Relaxed structures: Fm-3m LiF(100) on I-42d MgGeP2(001)

4 cells of LiF(100) on 1 of MgGeP2(001), with [01-1] along [100]; the film is strained by +2.4% and +2.4% in the plane and −1.3% along its normal. The learned potential PET-MAD placed the film on the substrate, for up to three pairs of terminations. DFT then relaxed up to 6 Å on each side of the interface, with the rest of the substrate held and the rest of the film rigid, and the same atoms of each slab alone.

The interface (36 F, 7 Ge, 36 Li, 7 Mg and 14 P atoms), relaxed in r2SCAN+rVV10:
100
Lattice="5.7457 0 0 0 5.7457 0 0 0 50.4" pbc="T T F"
P 1.785 5.027 7.16
Mg 2.581 3.058 8.45
Ge 0.434 5.415 8.803
P 4.481 4.212 9.839
P 1.267 1.479 9.943
Mg 2.942 0.008 11.187
Ge 5.731 2.866 11.301
P 4.308 1.596 12.6
P 1.465 4.161 12.552
Mg 0 0 13.901
Ge 2.873 2.873 13.901
P 1.61 1.436 15.225
P 4.136 4.309 15.225
Ge 2.873 0 16.548
Mg 0 2.873 16.548
P 4.309 1.263 17.872
P 1.436 4.483 17.872
Ge 0 0 19.195
Mg 2.873 2.873 19.195
P 4.457 4.324 20.512
P 1.329 1.378 20.551
Ge 5.735 2.848 21.761
Mg 2.911 5.707 22.018
P 4.23 1.78 23.155
P 1.153 4.21 23.341
Ge 3.481 3.687 24.295
Mg 0.09 0.509 24.698
P 1.404 2.92 25.067
F 5.563 0.228 26.652
Li 1.149 4.175 27.313
Li 3.851 4.136 27.447
Li 3.95 1.423 27.483
Li 1.144 1.459 27.485
F 2.601 5.664 27.492
F 5.328 2.876 27.596
F 2.566 2.755 27.679
Li 2.535 5.666 29.429
F 1.061 1.328 29.465
F 4.018 1.314 29.486
Li 2.525 2.812 29.518
Li 5.397 2.829 29.466
F 1.069 4.287 29.467
F 3.992 4.287 29.496
Li 5.412 5.668 29.623
F 2.531 2.801 31.445
Li 1.097 1.364 31.456
Li 3.966 1.362 31.455
F 5.409 2.805 31.454
Li 1.1 4.243 31.459
Li 3.963 4.243 31.462
F 2.531 5.678 31.458
F 5.412 5.675 31.496
F 1.097 1.365 33.424
F 3.97 1.365 33.424
Li 2.534 2.801 33.424
Li 5.407 2.801 33.424
F 1.097 4.238 33.424
F 3.97 4.238 33.424
Li 2.534 5.674 33.424
Li 5.407 5.674 33.424
Li 1.097 1.365 35.381
Li 3.97 1.365 35.381
F 2.534 2.801 35.381
F 5.407 2.801 35.381
Li 1.097 4.238 35.381
Li 3.97 4.238 35.381
F 2.534 5.674 35.381
F 5.407 5.674 35.381
F 1.097 1.365 37.339
F 3.97 1.365 37.339
Li 2.534 2.801 37.339
Li 5.407 2.801 37.339
F 1.097 4.238 37.339
F 3.97 4.238 37.339
Li 2.534 5.674 37.339
Li 5.407 5.674 37.339
Li 1.097 1.365 39.296
Li 3.97 1.365 39.296
F 2.534 2.801 39.296
F 5.407 2.801 39.296
Li 1.097 4.238 39.296
Li 3.97 4.238 39.296
F 2.534 5.674 39.296
F 5.407 5.674 39.296
F 1.099 1.364 41.257
F 3.972 1.364 41.257
Li 2.539 2.804 41.269
Li 5.412 2.804 41.269
F 1.099 4.237 41.257
F 3.972 4.237 41.257
Li 2.539 5.677 41.269
Li 5.412 5.677 41.269
Li 1.098 1.363 43.178
Li 3.971 1.363 43.178
Li 1.098 4.236 43.178
Li 3.971 4.236 43.178
F 2.538 2.801 43.257
F 5.411 2.801 43.257
F 2.538 5.673 43.257
F 5.411 5.673 43.257

The strained slab of Fm-3m LiF(100) alone (36 F and 36 Li atoms), relaxed in r2SCAN+rVV10:
72
Lattice="5.7457 0 0 0 5.7457 0 0 0 28.8" pbc="T T F"
F 2.535 2.783 6.539
F 5.408 2.784 6.539
F 2.535 5.656 6.539
F 5.408 5.657 6.539
Li 1.097 1.346 6.598
Li 3.97 1.345 6.598
Li 1.095 4.218 6.598
Li 3.968 4.216 6.598
F 1.099 1.347 8.524
F 3.972 1.346 8.524
Li 2.53 2.783 8.511
Li 5.404 2.785 8.511
F 1.098 4.22 8.524
F 3.971 4.22 8.524
Li 2.532 5.656 8.511
Li 5.404 5.657 8.511
Li 1.095 1.345 10.484
Li 3.968 1.347 10.483
F 2.534 2.784 10.483
F 5.406 2.784 10.483
Li 1.095 4.22 10.483
Li 3.967 4.218 10.484
F 2.534 5.657 10.483
F 5.408 5.657 10.483
F 1.096 1.348 12.444
F 3.969 1.348 12.444
Li 2.533 2.784 12.444
Li 5.405 2.784 12.444
F 1.096 4.221 12.444
F 3.969 4.221 12.444
Li 2.533 5.657 12.444
Li 5.405 5.657 12.444
Li 1.096 1.348 14.402
Li 3.969 1.348 14.402
F 2.533 2.784 14.402
F 5.405 2.784 14.402
Li 1.096 4.221 14.402
Li 3.969 4.221 14.402
F 2.533 5.657 14.402
F 5.405 5.657 14.402
F 1.096 1.348 16.359
F 3.969 1.348 16.359
Li 2.533 2.784 16.359
Li 5.405 2.784 16.359
F 1.096 4.221 16.359
F 3.969 4.221 16.359
Li 2.533 5.657 16.359
Li 5.405 5.657 16.359
Li 1.096 1.348 18.317
Li 3.969 1.348 18.317
F 2.533 2.784 18.317
F 5.405 2.784 18.317
Li 1.096 4.221 18.317
Li 3.969 4.221 18.317
F 2.533 5.657 18.317
F 5.405 5.657 18.317
F 1.098 1.347 20.277
F 3.971 1.347 20.277
Li 2.538 2.787 20.29
Li 5.411 2.787 20.29
F 1.098 4.22 20.277
F 3.971 4.22 20.277
Li 2.538 5.66 20.29
Li 5.411 5.66 20.29
Li 1.097 1.346 22.199
Li 3.97 1.346 22.199
Li 1.097 4.219 22.199
Li 3.97 4.219 22.199
F 2.537 2.784 22.278
F 5.41 2.784 22.278
F 2.537 5.657 22.278
F 5.41 5.657 22.278
